Relaxed structures: amorphous Sn38Zn25Hf19In18 oxide

A learned potential made each cell by melting and quenching, and DFT then relaxed it at 0 K.

A cell of the glass, with its volume free (Hf7In6O60Sn14Zn9), relaxed in r2SCAN+rVV10:
96
Lattice="10.68 0 0 0 10.68 0 0 0 10.68" pbc="T T T"
In 7.423 2.841 0.255
O 4.064 3.803 0.272
O 1.303 3.285 0.394
O 1.292 9.952 0.355
O 4.388 9.316 0.547
O 9.813 7.43 0.714
O 3.132 1.325 0.828
Sn 7.103 10.543 0.877
Sn 8.56 5.767 0.99
O 2.144 6.837 1.129
Sn 5.646 7.91 1.267
In 10.203 9.5 1.412
O 6.293 1.546 1.623
O 7.104 4.42 1.56
Sn 2.921 10.123 1.576
Zn 4.56 2.464 1.737
O 8.714 0.049 2.042
In 1.299 2.127 2.017
O 7.229 6.879 2.239
O 9.988 5.293 2.314
Sn 0.64 6.772 2.313
O 10.057 2.698 2.608
O 4.648 6.701 2.641
O 6.256 9.473 2.589
O 1.411 0.251 2.769
Sn 5.946 5.184 2.964
O 0.286 8.541 3.104
O 4.58 3.785 3.215
O 2.957 9.061 3.318
O 4.09 1.189 3.42
Zn 9.127 1.287 3.519
O 1.909 3.236 3.69
Sn 0.068 4.076 3.925
Zn 7.241 8.216 3.885
In 6 0.602 4.05
O 7.453 2.117 4.174
O 0.912 5.99 4.188
In 3.846 7.588 4.445
Hf 1.352 9.844 4.531
O 10.15 -0.001 4.589
Hf 3.668 2.727 4.747
O 6.911 5.082 4.657
O 8.764 7.899 5.038
O 9.362 4.912 5.151
O 5.82 7.609 5.156
O 7.229 10.049 5.23
O 10.044 2.574 5.318
Hf 8.03 3.341 5.619
O 3.785 5.878 5.636
O 5.2 3.571 5.817
O 1.913 0.75 5.912
O 4.746 1.177 5.931
Hf 10.068 6.617 5.862
O 2.863 8.897 5.913
Hf 9.103 9.709 5.945
O 0.302 8.63 6.003
Sn 5.767 5.723 6.27
O 2.258 3.342 6.361
Zn 6.352 8.8 6.737
O 1.164 6.235 6.845
Sn 0.575 2.131 6.88
O 7.424 1.941 7.043
Sn 3.583 0.091 7.118
O 7.235 4.519 7.121
Sn 2.77 5.104 7.263
O 10.082 0.409 7.458
Sn 1.715 8.074 7.503
Hf 5.662 2.808 7.66
O 9.213 6.673 7.672
O 6.089 7.024 7.788
O 8.098 9.302 7.774
O 10.109 3.509 7.865
O 4.638 4.718 7.941
O 5.022 9.631 7.867
Zn 8.175 0.617 8.281
O 2.279 9.854 8.345
O 4.03 1.751 8.443
Zn 8.674 4.875 8.436
O 3.049 6.955 8.521
O 0.163 8.41 8.754
O 1.242 1.636 8.881
Zn 4.69 8.042 8.908
O 2.105 4.405 9.038
Sn 0.516 10.404 9.194
Zn 6.071 5.532 9.293
Hf 8.825 8.063 9.252
O 6.382 3.599 9.368
Zn 0.107 3.626 9.66
O 7.394 1.024 9.941
Sn 2.849 2.591 9.878
O 7.832 6.355 9.886
O 9.435 9.98 10.112
O 9.065 4.147 10.409
In 3.119 5.648 10.517
O 4.978 6.706 10.455
O 7.092 8.754 10.662

A cell of the glass, with its volume free (Hf7In6O61Sn14Zn10), relaxed in r2SCAN+rVV10:
98
Lattice="10.6251 0 0 0 10.6251 0 0 0 10.6251" pbc="T T T"
In 8.317 6.811 0.183
Hf 5.436 8.89 0.256
O 0.605 3.5 0.397
Sn 10.08 10.052 0.494
O 1.233 9.236 0.649
Zn 4.59 1.1 0.738
O 2.183 5.58 0.658
Sn 2.31 7.593 0.673
In 6.638 3.527 0.787
Zn 3.978 5.018 0.855
O 10.183 6.261 0.935
O 8.686 3.306 0.955
Sn 1.689 1.889 1.225
O 7.018 5.513 1.316
O 6.884 8.103 1.345
O 3.861 8.534 1.633
O 5.814 10.435 1.736
Zn 10.141 4.394 1.766
O 0.128 0.863 1.987
O 5.161 2.666 2.017
O 9.258 9.071 2.042
O 3.059 0.616 2.173
O 4.424 5.692 2.567
O 1.724 7.529 2.664
In 10.26 7.294 2.806
O 1.563 2.915 2.951
Hf 7.426 9.355 2.984
Sn 6.299 6.176 3.123
Sn 2.919 9.438 3.212
Sn 5.325 1.273 3.397
O 10.118 5.065 3.532
O 8.114 7.134 3.504
Zn 2.994 6.366 3.664
O 9.31 2.053 3.928
O 6.979 4.34 3.9
O 5.934 8.272 3.866
O 7.035 0.519 3.988
Hf 0.539 1.351 3.996
O 1.201 9.994 4.164
Zn 2.942 3.331 4.279
O 4.234 10.55 4.422
Sn 8.839 3.854 4.538
O 3.259 8.02 4.686
O 4.759 2.665 4.838
O 8.734 9.417 4.767
O 10.549 7.496 4.915
O 2.339 5.08 5.009
O 5.495 6.039 5.117
O 2.077 1.877 5.288
Zn 0.336 5.563 5.388
Zn 8.318 0.833 5.507
Sn 8.439 7.51 5.481
Sn 5.007 8.044 5.66
Sn 5.987 4.105 5.828
O 8.75 5.598 5.904
Hf 0.227 9.365 5.855
O 10.405 0.694 5.968
O 7.712 2.98 6.059
O 10.296 3.675 6.056
In 3.81 0.904 6.287
O 6.821 8.024 6.645
Zn 0.853 2.275 6.932
O 4.361 4.212 7.033
Sn 2.73 5.342 6.973
O 4.337 9.489 6.963
O 9.406 8.328 7.136
O 0.867 5.944 7.319
O 3.982 6.918 7.308
O 7.932 0.116 7.376
O 1.502 9.173 7.365
O 5.357 1.759 7.499
Hf 8.902 4.319 7.595
O 6.855 4.933 7.567
O 2.562 1.688 7.813
Sn 7.785 8.927 8.305
Sn 3.153 8.517 8.355
Zn 10.582 7.565 8.474
O 10.596 3.421 8.57
Sn 6.878 1.184 8.683
In 5.514 6.017 8.699
O 8.132 2.793 8.78
In 4.122 2.956 8.829
O 2.55 4.485 8.784
O 9.466 5.727 9.05
Zn 2.265 0.556 9.316
O 1.661 7.261 9.353
O 6.876 7.42 9.39
O 6.361 9.936 9.373
Hf 0.865 5.099 9.659
O 3.59 9.895 9.744
O 9.298 8.61 9.753
O 4.248 7.407 9.943
O 0.58 0.95 10.097
Hf 9.635 2.356 10.099
O 5.108 4.489 10.064
O 5.851 1.992 10.153
O 8.62 0.625 10.329
O 3.133 2.114 10.528

A cell of the glass, with its volume free (Hf7In6O60Sn14Zn9), relaxed in r2SCAN+rVV10:
96
Lattice="10.5914 0 0 0 10.5914 0 0 0 10.5914" pbc="T T T"
O 8.177 0.715 0.049
O 0.56 8.603 0.077
Zn 4.56 6.315 0.415
O 0.349 0.565 0.681
Zn 3.456 3.946 0.935
O 6.195 9.602 0.928
O 2.878 9.93 0.915
O 2.755 7.114 1.019
Sn 7.281 7.722 1.039
O 2.604 2.233 1.249
O 10.264 6.068 1.152
Zn 8.89 2.017 1.254
O 7.895 3.869 1.255
Zn 4.433 9.045 1.712
O 6.202 1.455 1.755
O 10.44 3.18 1.771
O 8.686 9.131 1.799
O 5.391 7.334 2.017
O 4.973 4.588 2.093
O 2.077 4.568 2.151
In 1.112 9.988 2.199
Sn 1.375 6.439 2.339
Hf 9.066 4.692 2.597
O 7.977 6.446 2.566
Sn 6.951 10.494 2.883
O 8.839 0.897 2.983
Sn 1.536 2.783 2.969
In 6.081 3.03 3.104
O 0.685 8.235 3.06
O 4.843 9.965 3.335
Sn 4.872 6.054 3.493
In 9.195 7.958 3.543
O 1.798 0.81 3.61
O 10.54 5.78 3.713
O 2.889 6.485 3.821
O 4.247 2.094 3.91
O 7.296 8.857 3.935
O 7.95 3.594 3.983
O 10.41 3.114 4.297
O 6.792 1.313 4.548
Sn 3.623 0.171 4.654
Hf 8.914 1.744 4.792
O 2.165 3.621 4.829
O 5.442 4.529 4.822
O 4.965 7.306 5.037
Hf 0.2 4.79 5.468
O 9.643 8.005 5.544
Zn 6.259 8.645 5.491
O 2.471 9.238 5.472
Sn 4.063 3.196 5.553
Sn 3.014 7.36 5.679
O 8.874 5.284 5.992
O 8.355 10.516 5.972
O 10.557 1.096 6.11
O 5.134 10.197 6.12
Zn 1.509 2.169 6.169
Zn 7.184 4.16 6.246
O 3.196 1.325 6.301
O 1.484 6.093 6.311
Hf 6.739 0.813 6.668
In 10.193 9.699 6.736
O 8.263 2.455 6.762
O 5.596 2.556 6.802
O 0.55 3.685 7.149
Sn 8.777 6.975 7.09
O 6.966 7.757 7.105
O 3.39 3.811 7.348
O 3.771 6.565 7.366
Zn 4.069 0.13 7.832
O 6.285 4.847 7.987
Hf 9.984 2.159 8.094
O 10.094 8.098 8.067
Hf 2.189 5.281 8.154
In 5.595 6.866 8.361
O 6.157 0.156 8.499
O 9.851 0.189 8.585
Sn 4.906 3.378 8.621
O 8.958 5.806 8.748
O 1.702 7.13 8.848
O 2.498 10.113 8.823
O 1.209 2.228 9.163
O 4.153 1.557 9.543
O 9.217 3.107 9.587
O 0.896 5.024 9.625
O 6.373 2.818 9.806
In 7.658 4.511 9.822
O 3.808 4.755 9.754
Hf 10.416 6.8 9.812
O 4.505 7.998 9.764
Sn 2.567 8.454 10
O 8.543 8.081 10.073
Sn 2.265 0.995 10.275
Sn 6.195 0.856 10.378
O 6.501 6.274 10.356
Sn 9.517 9.849 10.396
Zn 0.373 3.498 10.546

A cell of the glass, with its volume free (Hf7In6O63Sn15Zn10), relaxed in r2SCAN+rVV10:
101
Lattice="10.7794 0 0 0 10.7794 0 0 0 10.7794" pbc="T T T"
O 6.178 9.504 0.136
Sn 10.175 3.657 0.153
O 9.221 10.281 0.389
O 8.399 4.64 0.514
O 5.77 4.057 0.743
O 8.701 7.461 0.747
In 3.752 4.415 0.771
Zn 1.677 1.391 0.892
Sn 0.029 9.24 1.09
Hf 4.049 9.932 1.136
Sn 7.396 0.103 1.185
O 2.961 6.231 1.244
Sn 6.749 7.83 1.269
O 2.097 8.893 1.326
O 0.129 5.073 1.463
O 0.094 2.32 1.642
O 5.491 0.323 2.133
O 4.893 8.362 2.102
Hf 9.295 6.09 2.203
O 2.747 0.364 2.389
O 3.082 3.293 2.497
In 6.689 4.336 2.545
O 8.232 1.303 2.618
Zn 4.258 1.703 2.606
O 7.27 6.44 2.627
O 10.405 7.856 2.603
Zn 1.275 4.176 2.712
O 7.478 9.261 2.699
O 10.758 10.459 2.801
O 8.65 4.304 3.153
O 4.92 5.297 3.216
In 3.788 7.009 3.179
Sn 10.107 1.645 3.453
O 5.644 2.734 3.583
O 2.292 8.262 3.921
O 2.293 5.469 3.969
In 9.219 8.976 4.028
Sn 1.661 10.205 4.024
O 0.314 3.353 4.192
Sn 3.903 4.013 4.309
O 10.063 6.071 4.318
Hf 7.1 1.265 4.388
Zn 6.245 8.786 4.404
Sn 1.018 6.946 4.73
O 0.624 0.91 4.922
O 8.775 2.356 4.932
Sn 9.381 4.271 5.049
O 4.704 7.821 5.042
O 8.579 10.69 5.038
O 3.185 2.394 5.232
O 0.227 8.81 5.21
O 3.189 10.411 5.295
O 6.061 10.541 5.376
O 7.915 8.157 5.534
O 6.32 2.234 5.954
O 7.754 4.99 6.045
In 1.264 2.531 6.134
O 4.581 4.671 6.092
In 4.509 1.063 6.296
Sn 3.609 8.801 6.437
O 1.943 6.528 6.474
O 10.569 4.035 6.683
Hf 7.821 10.042 6.901
Sn 6.27 3.862 6.987
Hf 7.843 6.779 7.177
Zn 0.041 8.784 7.201
O 10.011 6.926 7.297
O 2.244 4.102 7.556
O 1.893 9.133 7.618
Hf 3.83 5.723 7.745
Sn 0.66 5.504 7.817
O 4.314 7.604 7.826
O 4.324 10.301 7.756
O 6.004 5.691 7.903
O 6.993 8.481 7.897
O 9.594 10.087 7.875
O 2.039 1.391 7.962
O 4.767 2.336 8.026
O 7.093 0.623 8.072
O 7.25 3.551 8.663
Sn 3.067 2.864 8.928
O 8.147 6.221 9.04
O 2.221 6.271 9.027
Sn 2.619 10.429 8.971
Zn 8.088 1.921 9.138
Zn 5.563 8.328 9.232
Zn 5.603 0.925 9.339
O 4.265 4.553 9.411
Zn 10.106 0.232 9.494
O 9.913 2.181 9.624
O 10.627 5.045 9.556
Hf 6.744 5.035 9.956
Zn 9.659 6.779 9.962
O 3.618 8.862 10.08
O 3.835 0.684 10.33
O 0.351 7.982 10.298
O 1.089 10.721 10.374
O 5.855 6.798 10.55
Sn 2.265 7.431 10.628
O 6.943 1.488 10.665
O 2.203 3.074 10.695
